Relaxed structures from a DFT study of these cases:
- the reaction Al* + 3 F* + TMEDA(g) → AlF3(TMEDA)(g) (TMEDA = tetramethylethylenediamine) at the added Al atom (originally bonded to 5 F) on α-AlF3(01-12) with one added AlF3 unit
- the etch reaction AlF3(s) + TMEDA(g) → AlF3(TMEDA)(g) (TMEDA = tetramethylethylenediamine) of bulk AlF3 (R-3c)
- the added Al atom (originally bonded to 5 F) carrying 1 TMEDA (TMEDA = tetramethylethylenediamine) on α-AlF3(01-12) with one added AlF3 unit
- the reaction Al* + 3 F* → AlF3(g) at the added Al atom (originally bonded to 5 F) on α-AlF3(01-12) with one added AlF3 unit
- the reaction Al* + TMEDA(g) → Al(TMEDA)* (TMEDA = tetramethylethylenediamine) at the added Al atom (originally bonded to 5 F) on α-AlF3(01-12) with one added AlF3 unit
- the reaction Al(TMEDA)* + 3 F* → AlF3(TMEDA)(g) (TMEDA = tetramethylethylenediamine) at the added Al atom (originally bonded to 5 F) on α-AlF3(01-12) with one added AlF3 unit

They can include metastable forms and reference structures, such as a clean host or a free molecule. Learned potentials proposed many of the starting structures, and made any amorphous part.

A slab (Al49C6F147H16N2), relaxed in r2SCAN+rVV10 with the first 56 atoms held:
220
Lattice="13.872 0 0 0.5614 13.8607 0 0 0 32.5" pbc="T T F"
F 6.68 0.451 6
F 13.616 0.451 6.001
F 3.353 3.916 6
F 10.285 3.914 6.001
F 6.958 7.379 6.001
F 13.898 7.383 6
F 3.633 10.847 6
F 10.57 10.849 6.001
F 1.965 0.369 7.363
F 8.901 0.369 7.363
F 3.991 1.794 7.396
F 10.927 1.794 7.397
F 5.574 3.834 7.363
F 12.509 3.834 7.362
F 0.663 5.26 7.395
F 7.6 5.259 7.396
F 2.246 7.3 7.363
F 9.181 7.299 7.362
F 4.272 8.725 7.396
F 11.207 8.725 7.395
F 5.854 10.765 7.363
F 12.791 10.765 7.363
F 0.944 12.19 7.396
F 7.88 12.19 7.396
Al 0.153 0.141 7.579
Al 7.089 0.141 7.579
Al 3.762 3.606 7.579
Al 10.697 3.606 7.58
Al 0.434 7.072 7.579
Al 7.37 7.071 7.579
Al 4.042 10.536 7.579
Al 10.978 10.537 7.579
Al 3.605 0.18 7.966
Al 10.541 0.18 7.967
Al 0.277 3.646 7.966
Al 7.214 3.645 7.967
Al 3.886 7.111 7.966
Al 10.822 7.111 7.965
Al 0.559 10.576 7.966
Al 7.494 10.576 7.966
F 6.93 1.913 8.076
F 13.866 1.913 8.076
F 2.002 3.298 8.083
F 8.938 3.297 8.086
F 3.603 5.378 8.076
F 10.539 5.378 8.075
F 5.611 6.763 8.085
F 12.546 6.763 8.082
F 7.211 8.843 8.075
F 14.147 8.843 8.077
F 2.283 10.227 8.084
F 9.219 10.228 8.083
F 3.883 12.308 8.076
F 10.819 12.308 8.077
F 5.891 13.693 8.084
F 12.827 13.693 8.084
F 11.079 3.341 9.419
F 0.808 6.804 9.42
F 7.752 6.809 9.423
F 4.424 10.255 9.412
F 11.354 10.272 9.424
F 1.077 13.745 9.444
F 8.041 13.728 9.419
F 4.117 3.361 9.47
F 3.282 0.617 9.6
F 10.237 0.605 9.619
F 6.911 4.071 9.616
F 13.857 4.064 9.618
F 3.571 7.516 9.619
F 10.505 7.541 9.613
F 7.18 11.002 9.615
F 14.108 10.997 9.612
F 5.47 0.594 10.842
F 4.562 12.395 10.826
F 12.395 0.596 10.925
F 0.669 2.01 10.921
F 7.625 2.011 10.876
F 9.073 4.073 10.865
F 4.274 5.473 10.95
F 11.21 5.492 10.881
F 5.736 7.529 10.868
F 12.665 7.54 10.877
F 0.939 8.943 10.869
F 7.882 8.954 10.886
F 2.406 10.985 10.868
F 9.343 10.999 10.884
F 11.491 12.416 10.889
F 2.139 4.061 10.953
Al 7.214 0.282 11.131
Al 10.817 3.748 11.132
Al 0.548 7.207 11.134
Al 7.483 7.208 11.138
Al 4.159 10.666 11.121
Al 11.096 10.678 11.135
Al 0.281 0.27 11.187
Al 3.891 3.73 11.248
Al 3.753 0.265 11.301
Al 10.955 7.218 11.349
Al 0.693 10.667 11.341
Al 7.627 10.682 11.349
Al 10.678 0.288 11.357
Al 0.417 3.748 11.353
Al 7.361 3.744 11.353
Al 4.021 7.204 11.355
F 3.505 2.001 11.629
F 10.424 2.05 11.616
F 5.629 3.39 11.611
F 12.527 3.427 11.597
F 7.109 5.511 11.618
F 14.021 5.519 11.602
F 2.26 6.898 11.618
F 9.203 6.898 11.616
F 3.771 8.977 11.598
F 10.703 8.983 11.618
F 12.808 10.35 11.615
F 5.875 10.357 11.615
F 7.381 12.446 11.615
F 14.318 12.418 11.617
F 2.573 13.779 11.592
F 9.485 13.817 11.618
F 6.901 0.747 12.883
F 13.874 0.682 12.928
F 10.518 4.217 12.87
F 7.177 7.693 12.873
F 14.095 7.676 12.875
F 3.85 11.142 12.86
F 10.787 11.149 12.877
F 3.656 4.118 12.993
F 4.789 13.763 12.988
F 11.021 0.017 13.089
F 0.75 3.524 13.069
F 7.801 3.463 13.056
F 4.429 6.992 13.065
F 11.336 6.956 13.077
F 1.08 10.348 13.059
F 8.007 10.426 13.08
F 2.181 0.654 14.216
F 4.297 2.055 14.305
F 5.799 4.152 14.323
F 1.241 12.482 14.31
F 11.2 2.152 14.447
F 7.908 5.639 14.386
F 2.381 7.624 14.39
F 9.327 7.609 14.442
F 4.56 9.089 14.406
F 11.471 9.089 14.431
F 12.941 11.031 14.441
F 8.123 12.564 14.43
Al 7.294 0.445 14.536
F 9.048 0.636 14.528
Al 10.908 3.896 14.518
F 12.643 4.14 14.464
F 0.921 5.636 14.492
Al 0.65 7.369 14.519
Al 7.58 7.36 14.519
Al 4.258 10.81 14.504
Al 11.192 10.822 14.518
F 5.996 11.061 14.452
Al 0.445 0.374 14.628
Al 3.891 0.393 14.713
Al 4.073 3.834 14.787
Al 10.844 0.4 14.921
Al 0.557 3.859 14.893
Al 7.477 3.899 14.893
Al 4.15 7.328 14.895
Al 11.085 7.339 14.914
Al 0.846 10.798 14.871
Al 7.762 10.807 14.916
F 2.3 3.517 15.031
F 12.615 0.045 15.056
F 5.651 0.107 15.145
F 0.202 2.083 15.05
F 7.163 2.082 15.144
F 9.292 3.557 15.089
F 10.764 5.546 15.13
F 3.804 5.595 15.057
F 5.966 7.036 15.111
F 12.887 7.053 15.103
F 7.449 9.013 15.135
F 2.643 10.489 15.107
F 9.563 10.506 15.098
F 4.109 12.486 15.073
F 0.517 9.012 15.157
F 11.07 12.453 15.159
F 1.012 0.105 16.351
F 3.408 0.714 16.412
F 4.437 3.46 16.4
F 10.645 0.776 16.545
F 0.269 4.185 16.523
F 7.3 4.335 16.492
F 10.819 7.745 16.512
F 3.854 7.793 16.474
F 0.587 11.242 16.479
F 7.5 11.225 16.512
Al 2.205 0.065 17.633
H 2.751 3.141 17.557
H 13.509 13.039 17.621
H 13.015 0.928 17.907
H 4.641 2.04 18.029
F 3.581 12.527 17.98
H 1.15 2.715 18.185
C 2.206 2.804 18.435
C 13.674 13.808 18.37
H 1.187 11.55 18.652
N 2.781 1.495 18.868
N 1.165 13.639 18.948
C 4.264 1.622 18.958
H 4.695 0.638 19.142
H 2.326 3.54 19.234
H 12.928 13.712 19.163
C 1.257 12.249 19.482
H 0.209 1.649 19.818
H 4.513 2.297 19.78
H 2.208 12.104 19.986
C 0.781 0.753 20.058
C 2.248 1.087 20.194
H 14.303 12.084 20.18
H 2.821 0.214 20.518
H 2.408 1.891 20.918
H 0.381 0.344 20.99

A slab (Al49C6F147H16N2), relaxed in r2SCAN+rVV10 with the first 56 atoms held:
220
Lattice="13.872 0 0 0.5614 13.8607 0 0 0 32.5" pbc="T T F"
F 6.68 0.451 6
F 13.616 0.451 6.001
F 3.353 3.916 6
F 10.285 3.914 6.001
F 6.958 7.379 6.001
F 13.898 7.383 6
F 3.633 10.847 6
F 10.57 10.849 6.001
F 1.965 0.369 7.363
F 8.901 0.369 7.363
F 3.991 1.794 7.396
F 10.927 1.794 7.397
F 5.574 3.834 7.363
F 12.509 3.834 7.362
F 0.663 5.26 7.395
F 7.6 5.259 7.396
F 2.246 7.3 7.363
F 9.181 7.299 7.362
F 4.272 8.725 7.396
F 11.207 8.725 7.395
F 5.854 10.765 7.363
F 12.791 10.765 7.363
F 0.944 12.19 7.396
F 7.88 12.19 7.396
Al 0.153 0.141 7.579
Al 7.089 0.141 7.579
Al 3.762 3.606 7.579
Al 10.697 3.606 7.58
Al 0.434 7.072 7.579
Al 7.37 7.071 7.579
Al 4.042 10.536 7.579
Al 10.978 10.537 7.579
Al 3.605 0.18 7.966
Al 10.541 0.18 7.967
Al 0.277 3.646 7.966
Al 7.214 3.645 7.967
Al 3.886 7.111 7.966
Al 10.822 7.111 7.965
Al 0.559 10.576 7.966
Al 7.494 10.576 7.966
F 6.93 1.913 8.076
F 13.866 1.913 8.076
F 2.002 3.298 8.083
F 8.938 3.297 8.086
F 3.603 5.378 8.076
F 10.539 5.378 8.075
F 5.611 6.763 8.085
F 12.546 6.763 8.082
F 7.211 8.843 8.075
F 14.147 8.843 8.077
F 2.283 10.227 8.084
F 9.219 10.228 8.083
F 3.883 12.308 8.076
F 10.819 12.308 8.077
F 5.891 13.693 8.084
F 12.827 13.693 8.084
F 11.079 3.339 9.418
F 0.81 6.801 9.417
F 7.752 6.81 9.423
F 4.426 10.256 9.412
F 11.355 10.271 9.422
F 8.042 13.729 9.419
F 4.118 3.362 9.47
F 1.074 13.747 9.452
F 3.282 0.616 9.601
F 10.244 0.602 9.622
F 6.909 4.071 9.615
F 13.856 4.066 9.616
F 3.572 7.518 9.619
F 10.503 7.54 9.613
F 7.178 11.002 9.614
F 14.104 11.006 9.609
F 5.471 0.595 10.845
F 4.563 12.398 10.829
F 12.398 0.597 10.943
F 0.667 2.008 10.919
F 7.627 2.011 10.876
F 9.072 4.072 10.86
F 4.275 5.477 10.948
F 11.208 5.49 10.881
F 5.737 7.531 10.871
F 12.665 7.536 10.87
F 0.939 8.945 10.852
F 7.881 8.954 10.886
F 2.408 10.989 10.858
F 9.342 10.997 10.878
F 11.494 12.415 10.892
F 2.139 4.062 10.951
Al 7.216 0.283 11.132
Al 10.816 3.746 11.13
Al 0.548 7.207 11.128
Al 7.484 7.208 11.138
Al 4.159 10.669 11.12
Al 11.096 10.677 11.133
Al 0.283 0.272 11.204
Al 3.892 3.734 11.249
Al 3.753 0.269 11.302
Al 0.417 3.746 11.348
Al 10.955 7.216 11.348
Al 0.694 10.67 11.328
Al 7.627 10.682 11.348
Al 10.681 0.286 11.365
Al 7.362 3.745 11.352
Al 4.021 7.207 11.356
F 3.505 2.005 11.629
F 10.424 2.049 11.619
F 5.63 3.391 11.61
F 12.526 3.428 11.592
F 7.11 5.512 11.616
F 14.024 5.518 11.603
F 2.26 6.903 11.618
F 9.204 6.898 11.616
F 3.769 8.98 11.598
F 10.707 8.981 11.617
F 12.811 10.348 11.61
F 5.874 10.359 11.615
F 7.383 12.446 11.614
F 14.321 12.418 11.625
F 2.575 13.783 11.601
F 9.488 13.815 11.62
F 6.906 0.745 12.884
F 10.511 4.213 12.867
F 7.183 7.693 12.874
F 14.093 7.695 12.86
F 3.847 11.144 12.86
F 10.776 11.145 12.871
F 13.886 0.685 12.955
F 3.663 4.127 12.993
F 1.101 10.348 13.041
F 4.784 13.769 12.991
F 11.026 0.013 13.099
F 0.754 3.491 13.057
F 7.801 3.464 13.054
F 4.427 6.996 13.067
F 11.338 6.955 13.077
F 8.004 10.427 13.078
F 2.179 0.657 14.253
F 4.298 2.062 14.298
F 5.802 4.156 14.326
F 1.247 12.487 14.318
F 12.645 4.125 14.415
F 0.926 5.637 14.4
F 7.91 5.64 14.384
F 2.382 7.625 14.399
F 4.553 9.095 14.404
F 11.48 9.085 14.439
F 12.941 11.032 14.372
F 8.123 12.563 14.43
Al 7.3 0.445 14.538
F 9.053 0.628 14.532
F 11.203 2.144 14.46
Al 10.911 3.888 14.512
Al 0.652 7.365 14.497
Al 7.585 7.36 14.52
F 9.334 7.604 14.455
Al 4.255 10.815 14.505
Al 11.195 10.818 14.508
F 5.993 11.064 14.459
Al 0.45 0.376 14.669
Al 3.9 0.403 14.718
Al 4.078 3.839 14.791
Al 0.835 10.795 14.831
Al 10.848 0.393 14.936
Al 0.557 3.873 14.86
Al 7.48 3.899 14.893
Al 4.153 7.333 14.899
Al 11.095 7.331 14.918
Al 7.765 10.808 14.916
F 2.299 3.538 15.017
F 12.623 0.049 15.086
F 5.655 0.11 15.143
F 0.224 2.089 15.102
F 7.168 2.083 15.14
F 9.294 3.556 15.084
F 10.781 5.536 15.134
F 3.811 5.601 15.067
F 5.968 7.042 15.112
F 12.9 7.041 15.096
F 0.511 9.012 15.128
F 7.453 9.014 15.131
F 2.636 10.501 15.115
F 9.566 10.503 15.09
F 4.104 12.493 15.071
F 11.085 12.442 15.164
F 1.017 0.052 16.423
F 3.421 0.729 16.414
F 4.431 3.45 16.4
F 0.52 11.228 16.432
F 0.247 4.298 16.462
F 7.306 4.34 16.49
F 10.839 7.734 16.518
F 3.857 7.808 16.477
F 7.511 11.22 16.513
F 10.635 0.763 16.557
H 2.621 3.001 17.305
Al 2.862 13.792 17.625
H 0.95 2.619 17.809
F 3.945 12.561 17.911
H 13.651 12.841 17.944
C 1.975 2.763 18.143
H 4.462 1.924 18.22
H 1.281 11.079 18.303
H 13.354 0.608 18.567
N 2.472 1.522 18.805
C 14.015 13.408 18.796
H 2.004 3.592 18.855
N 1.563 13.037 19.033
C 3.919 1.701 19.134
C 1.636 11.56 19.209
H 2.666 11.273 19.397
H 4.309 0.794 19.595
H 13.418 13.171 19.681
H 4.022 2.545 19.82
H 0.71 1.764 19.922
C 1.681 1.289 20.05
H 1.002 11.272 20.053
C 2.083 13.666 20.273
H 3.048 13.2 20.487
H 2.175 1.77 20.897
H 1.413 13.462 21.114

A slab (Al49C6F147H16N2), relaxed in r2SCAN+rVV10 with the first 56 atoms held:
220
Lattice="13.872 0 0 0.5614 13.8607 0 0 0 32.5" pbc="T T F"
F 6.68 0.451 6
F 13.616 0.451 6.001
F 3.353 3.916 6
F 10.285 3.914 6.001
F 6.958 7.379 6.001
F 13.898 7.383 6
F 3.633 10.847 6
F 10.57 10.849 6.001
F 1.965 0.369 7.363
F 8.901 0.369 7.363
F 3.991 1.794 7.396
F 10.927 1.794 7.397
F 5.574 3.834 7.363
F 12.509 3.834 7.362
F 0.663 5.26 7.395
F 7.6 5.259 7.396
F 2.246 7.3 7.363
F 9.181 7.299 7.362
F 4.272 8.725 7.396
F 11.207 8.725 7.395
F 5.854 10.765 7.363
F 12.791 10.765 7.363
F 0.944 12.19 7.396
F 7.88 12.19 7.396
Al 0.153 0.141 7.579
Al 7.089 0.141 7.579
Al 3.762 3.606 7.579
Al 10.697 3.606 7.58
Al 0.434 7.072 7.579
Al 7.37 7.071 7.579
Al 4.042 10.536 7.579
Al 10.978 10.537 7.579
Al 3.605 0.18 7.966
Al 10.541 0.18 7.967
Al 0.277 3.646 7.966
Al 7.214 3.645 7.967
Al 3.886 7.111 7.966
Al 10.822 7.111 7.965
Al 0.559 10.576 7.966
Al 7.494 10.576 7.966
F 6.93 1.913 8.076
F 13.866 1.913 8.076
F 2.002 3.298 8.083
F 8.938 3.297 8.086
F 3.603 5.378 8.076
F 10.539 5.378 8.075
F 5.611 6.763 8.085
F 12.546 6.763 8.082
F 7.211 8.843 8.075
F 14.147 8.843 8.077
F 2.283 10.227 8.084
F 9.219 10.228 8.083
F 3.883 12.308 8.076
F 10.819 12.308 8.077
F 5.891 13.693 8.084
F 12.827 13.693 8.084
F 11.076 3.344 9.421
F 0.808 6.804 9.418
F 7.751 6.809 9.424
F 4.429 10.249 9.405
F 11.354 10.272 9.424
F 8.045 13.727 9.417
F 4.12 3.36 9.469
F 1.074 13.748 9.456
F 3.277 0.624 9.597
F 10.246 0.601 9.623
F 6.911 4.072 9.616
F 13.859 4.059 9.619
F 3.572 7.521 9.618
F 10.502 7.54 9.613
F 7.177 11.003 9.614
F 14.101 11.001 9.61
F 5.471 0.593 10.83
F 2.405 10.983 10.849
F 4.564 12.397 10.806
F 12.401 0.598 10.945
F 0.67 2.005 10.932
F 7.626 2.012 10.875
F 9.073 4.073 10.868
F 4.274 5.476 10.944
F 11.209 5.492 10.886
F 5.736 7.531 10.871
F 12.664 7.537 10.873
F 0.938 8.944 10.859
F 7.878 8.954 10.886
F 9.342 10.999 10.879
F 11.492 12.414 10.895
F 2.141 4.059 10.951
Al 7.216 0.282 11.126
Al 10.818 3.747 11.137
Al 0.546 7.206 11.131
Al 7.482 7.207 11.138
Al 4.157 10.669 11.105
Al 11.095 10.677 11.136
Al 0.284 0.27 11.214
Al 3.892 3.732 11.244
Al 3.754 0.267 11.289
Al 10.953 7.218 11.349
Al 0.691 10.668 11.333
Al 7.628 10.683 11.346
Al 10.684 0.287 11.365
Al 0.419 3.744 11.357
Al 7.362 3.745 11.353
Al 4.02 7.207 11.353
F 3.511 2.001 11.63
F 10.424 2.049 11.621
F 5.63 3.392 11.61
F 12.527 3.428 11.598
F 7.108 5.511 11.619
F 14.025 5.518 11.602
F 2.261 6.903 11.618
F 9.201 6.898 11.616
F 3.772 8.982 11.599
F 10.701 8.982 11.614
F 12.808 10.348 11.615
F 5.872 10.363 11.614
F 7.383 12.446 11.614
F 14.323 12.414 11.625
F 2.582 13.776 11.599
F 9.486 13.818 11.619
F 3.833 11.166 12.835
F 6.885 0.744 12.874
F 10.52 4.216 12.876
F 7.179 7.691 12.874
F 14.095 7.69 12.863
F 10.777 11.141 12.88
F 13.895 0.665 12.969
F 3.663 4.131 12.988
F 4.797 13.748 12.975
F 11.044 0.01 13.091
F 0.755 3.499 13.065
F 7.802 3.462 13.057
F 4.426 6.988 13.064
F 11.33 6.962 13.079
F 1.085 10.351 13.051
F 8.017 10.428 13.077
F 2.196 0.645 14.239
F 4.312 2.054 14.278
F 5.804 4.155 14.323
F 1.234 12.476 14.342
F 11.207 2.151 14.445
F 0.936 5.634 14.396
F 7.906 5.637 14.397
F 2.387 7.624 14.403
F 4.568 9.095 14.374
F 11.463 9.092 14.439
F 12.935 11.03 14.433
F 5.996 11.07 14.399
F 8.127 12.564 14.444
Al 7.308 0.449 14.518
F 9.05 0.641 14.452
Al 10.919 3.893 14.524
F 12.651 4.135 14.451
Al 0.651 7.354 14.501
Al 7.582 7.359 14.52
F 9.326 7.607 14.459
Al 4.261 10.813 14.46
Al 11.184 10.824 14.524
Al 0.452 0.369 14.701
Al 3.907 0.395 14.684
Al 4.075 3.839 14.775
Al 10.844 0.406 14.923
Al 0.568 3.867 14.89
Al 7.485 3.894 14.893
Al 4.152 7.334 14.89
Al 11.092 7.335 14.922
Al 0.832 10.787 14.857
Al 7.754 10.809 14.905
F 2.314 3.506 15.012
F 5.659 0.107 15.136
F 12.611 0.059 15.108
F 0.226 2.09 15.087
F 7.169 2.075 15.144
F 9.296 3.561 15.092
F 10.773 5.545 15.135
F 3.815 5.601 15.076
F 5.967 7.04 15.111
F 12.893 7.04 15.092
F 0.515 9 15.133
F 7.44 9.019 15.125
F 2.656 10.49 15.088
F 9.55 10.516 15.119
F 4.136 12.484 15.086
F 11.065 12.456 15.15
F 1.1 0.082 16.388
F 3.482 0.757 16.415
F 4.434 3.437 16.381
F 10.531 0.791 16.519
F 0.314 4.314 16.482
F 7.285 4.309 16.496
F 3.88 7.842 16.465
F 10.83 7.753 16.517
F 0.594 11.179 16.48
F 7.416 11.221 16.496
H 2.572 11.582 17.254
Al 2.188 0.839 17.633
H 4.272 11.989 17.669
H 5.231 2.086 17.814
C 3.266 11.819 18.054
F 0.982 1.826 18.201
H 3.583 3.649 18.263
H 0.765 12.616 18.32
H 5.162 0.411 18.396
C 4.966 1.451 18.655
N 2.79 13.046 18.748
H 3.289 10.985 18.76
N 3.525 1.662 18.961
C 3.313 3.123 19.175
C 1.382 12.812 19.194
H 2.269 3.301 19.413
H 5.567 1.725 19.526
H 4.665 12.947 19.692
H 1.012 13.692 19.716
H 1.361 11.941 19.853
C 3.667 13.316 19.928
H 3.957 3.457 19.995
C 3.143 0.942 20.203
H 2.158 1.308 20.5
H 3.302 12.757 20.792
H 3.851 1.17 21.007

A slab (Al49C6F147H16N2), relaxed in r2SCAN+rVV10 with the first 56 atoms held:
220
Lattice="13.872 0 0 0.5614 13.8607 0 0 0 32.5" pbc="T T F"
F 6.68 0.451 6
F 13.616 0.451 6.001
F 3.353 3.916 6
F 10.285 3.914 6.001
F 6.958 7.379 6.001
F 13.898 7.383 6
F 3.633 10.847 6
F 10.57 10.849 6.001
F 1.965 0.369 7.363
F 8.901 0.369 7.363
F 3.991 1.794 7.396
F 10.927 1.794 7.397
F 5.574 3.834 7.363
F 12.509 3.834 7.362
F 0.663 5.26 7.395
F 7.6 5.259 7.396
F 2.246 7.3 7.363
F 9.181 7.299 7.362
F 4.272 8.725 7.396
F 11.207 8.725 7.395
F 5.854 10.765 7.363
F 12.791 10.765 7.363
F 0.944 12.19 7.396
F 7.88 12.19 7.396
Al 0.153 0.141 7.579
Al 7.089 0.141 7.579
Al 3.762 3.606 7.579
Al 10.697 3.606 7.58
Al 0.434 7.072 7.579
Al 7.37 7.071 7.579
Al 4.042 10.536 7.579
Al 10.978 10.537 7.579
Al 3.605 0.18 7.966
Al 10.541 0.18 7.967
Al 0.277 3.646 7.966
Al 7.214 3.645 7.967
Al 3.886 7.111 7.966
Al 10.822 7.111 7.965
Al 0.559 10.576 7.966
Al 7.494 10.576 7.966
F 6.93 1.913 8.076
F 13.866 1.913 8.076
F 2.002 3.298 8.083
F 8.938 3.297 8.086
F 3.603 5.378 8.076
F 10.539 5.378 8.075
F 5.611 6.763 8.085
F 12.546 6.763 8.082
F 7.211 8.843 8.075
F 14.147 8.843 8.077
F 2.283 10.227 8.084
F 9.219 10.228 8.083
F 3.883 12.308 8.076
F 10.819 12.308 8.077
F 5.891 13.693 8.084
F 12.827 13.693 8.084
F 11.062 3.344 9.418
F 0.811 6.822 9.419
F 7.743 6.806 9.428
F 4.428 10.238 9.407
F 11.358 10.276 9.43
F 8.056 13.723 9.414
F 4.117 3.355 9.466
F 1.076 13.756 9.456
F 3.284 0.627 9.593
F 10.257 0.6 9.626
F 6.895 4.066 9.616
F 13.836 4.08 9.601
F 3.576 7.505 9.626
F 10.498 7.544 9.613
F 7.188 10.999 9.617
F 14.115 10.995 9.617
F 5.483 0.585 10.819
F 4.572 12.382 10.797
F 0.664 2.019 10.921
F 7.626 2.011 10.88
F 2.134 4.064 10.928
F 9.044 4.065 10.863
F 11.191 5.496 10.882
F 5.728 7.512 10.896
F 12.658 7.557 10.869
F 7.876 8.943 10.891
F 0.953 8.962 10.886
F 2.417 10.983 10.867
F 9.353 10.996 10.889
F 11.509 12.418 10.902
F 12.413 0.616 10.952
F 4.264 5.461 10.961
Al 7.23 0.274 11.121
Al 10.793 3.751 11.131
Al 0.54 7.228 11.134
Al 7.479 7.2 11.144
Al 4.166 10.655 11.111
Al 11.109 10.681 11.147
Al 0.297 0.281 11.223
Al 3.875 3.718 11.239
Al 3.765 0.252 11.275
Al 0.394 3.766 11.314
Al 10.951 7.223 11.349
Al 7.639 10.673 11.349
Al 10.703 0.291 11.373
Al 7.34 3.738 11.357
Al 4.01 7.189 11.372
Al 0.702 10.687 11.358
F 3.511 1.989 11.629
F 10.414 2.051 11.621
F 5.612 3.385 11.612
F 12.502 3.44 11.573
F 7.101 5.504 11.626
F 14.002 5.542 11.568
F 2.25 6.902 11.627
F 9.197 6.898 11.619
F 3.782 8.963 11.612
F 10.703 8.986 11.623
F 12.82 10.349 11.631
F 5.884 10.352 11.611
F 7.396 12.437 11.618
F 14.32 12.429 11.618
F 2.595 13.769 11.58
F 9.504 13.811 11.619
F 3.859 11.122 12.847
F 6.919 0.746 12.859
F 10.424 4.221 12.856
F 7.166 7.663 12.89
F 14.092 7.731 12.867
F 10.804 11.156 12.891
F 4.836 13.713 12.94
F 0.073 0.639 12.982
F 0.735 3.561 12.993
F 3.666 4.101 13.005
F 11.097 0.036 13.101
F 7.695 3.478 13.098
F 4.385 6.927 13.098
F 11.337 6.953 13.076
F 8.034 10.388 13.075
F 1.099 10.457 13.096
F 2.265 0.655 14.191
F 12.573 4.263 14.236
F 4.316 2.012 14.286
F 0.899 5.683 14.332
F 9.1 0.64 14.421
F 9.312 7.566 14.412
F 4.551 9.034 14.417
F 11.479 9.101 14.41
F 6.019 10.998 14.406
F 8.202 12.523 14.39
Al 7.372 0.401 14.485
F 11.211 2.197 14.465
Al 10.877 3.927 14.497
F 7.839 5.598 14.49
Al 7.569 7.339 14.535
Al 0.63 7.401 14.512
F 2.38 7.597 14.464
Al 4.275 10.755 14.477
Al 11.215 10.839 14.536
F 12.964 11.064 14.492
F 5.697 4.027 14.594
F 1.301 12.578 14.561
Al 3.959 0.311 14.652
Al 0.519 0.515 14.757
Al 3.922 3.738 14.793
Al 0.429 3.957 14.785
Al 10.896 0.428 14.936
F 13.909 2.218 14.891
F 2.159 3.529 14.909
Al 4.131 7.263 14.931
Al 11.081 7.35 14.909
Al 7.788 10.784 14.901
Al 0.865 10.851 14.946
F 5.727 0.027 15.041
Al 7.457 3.839 14.954
F 4.163 12.429 15.05
F 9.266 3.561 15.092
F 5.948 7.012 15.121
F 12.879 7.075 15.112
F 0.524 9.041 15.138
F 2.67 10.478 15.124
F 9.584 10.501 15.122
F 12.665 0.12 15.17
F 7.202 2.008 15.167
F 3.791 5.498 15.168
F 10.737 5.558 15.156
F 7.467 8.99 15.158
F 11.09 12.478 15.154
F 3.742 0.586 16.4
F 1.3 0.794 16.372
F 13.95 4.394 16.358
F 10.53 0.811 16.521
F 3.83 3.056 16.467
F 3.894 7.729 16.519
F 10.776 7.792 16.489
F 7.465 11.247 16.478
F 7.268 4.184 16.584
F 0.624 11.185 16.573
H 2.568 12.377 17.441
Al 2.769 1.644 17.464
H 5.912 2.592 17.508
H 5.84 0.816 17.659
F 1.772 2.796 18.123
H 0.751 13.575 18.12
C 5.744 1.763 18.188
H 4.179 12.57 18.162
C 3.109 12.631 18.349
H 4.323 3.964 18.651
N 2.158 0.139 18.768
N 4.387 1.861 18.784
C 0.684 0.144 18.985
H 6.495 1.807 18.982
H 0.348 1.168 19.129
H 2.833 11.912 19.126
C 4.275 3.201 19.423
H 5.345 13.778 19.459
C 4.261 0.804 19.82
H 3.322 3.292 19.936
H 1.012 13.397 19.864
C 2.803 0.497 20.055
H 5.102 3.334 20.125
H 2.281 1.374 20.441
H 4.753 1.12 20.744
H 3.245 13.543 20.777

A molecule (C6H16N2), relaxed in r2SCAN+rVV10:
24
C6H16N2
N -1.229 -0.467 -0.705
C -1.908 -1.265 -1.707
C -2.132 -0.107 0.371
C -0.048 -1.163 -0.228
C 0.751 -0.407 0.824
N 0.996 0.989 0.508
C 1.752 1.615 1.574
C 1.661 1.158 -0.769
H -2.757 -0.71 -2.108
H -1.223 -1.489 -2.527
H -2.283 -2.225 -1.304
H -2.471 -0.986 0.951
H -1.644 0.596 1.044
H -3.013 0.38 -0.048
H -0.308 -2.149 0.21
H 0.583 -1.373 -1.097
H 0.228 -0.44 1.784
H 1.7 -0.963 0.969
H 1.877 2.678 1.363
H 2.756 1.169 1.703
H 1.214 1.513 2.518
H 1.019 0.798 -1.571
H 2.63 0.627 -0.817
H 1.849 2.219 -0.937

A molecule (AlC6F3H16N2), relaxed in r2SCAN+rVV10:
28
AlC6F3H16N2
Al -0.689 -0.336 -1.455
F -1.032 0.8 -2.666
F 0.626 -1.21 -2.044
F -2.212 -1.02 -1.237
N -0.271 -1.283 0.5
C -1.395 -1.13 1.439
C -0.024 -2.719 0.297
C 0.939 -0.616 0.994
C 0.726 0.882 0.929
N 0.263 1.251 -0.43
C 1.434 1.563 -1.287
C -0.607 2.444 -0.37
H -1.121 -1.5 2.435
H -1.699 -0.088 1.517
H -2.242 -1.687 1.052
H 0.814 -2.844 -0.384
H -0.911 -3.162 -0.153
H 0.186 -3.215 1.252
H 1.761 -0.914 0.339
H 1.186 -0.927 2.018
H 1.642 1.424 1.182
H -0.037 1.186 1.645
H 1.082 1.748 -2.299
H 1.952 2.444 -0.895
H 2.109 0.71 -1.307
H -0.076 3.28 0.099
H -0.905 2.704 -1.381
H -1.5 2.215 0.212
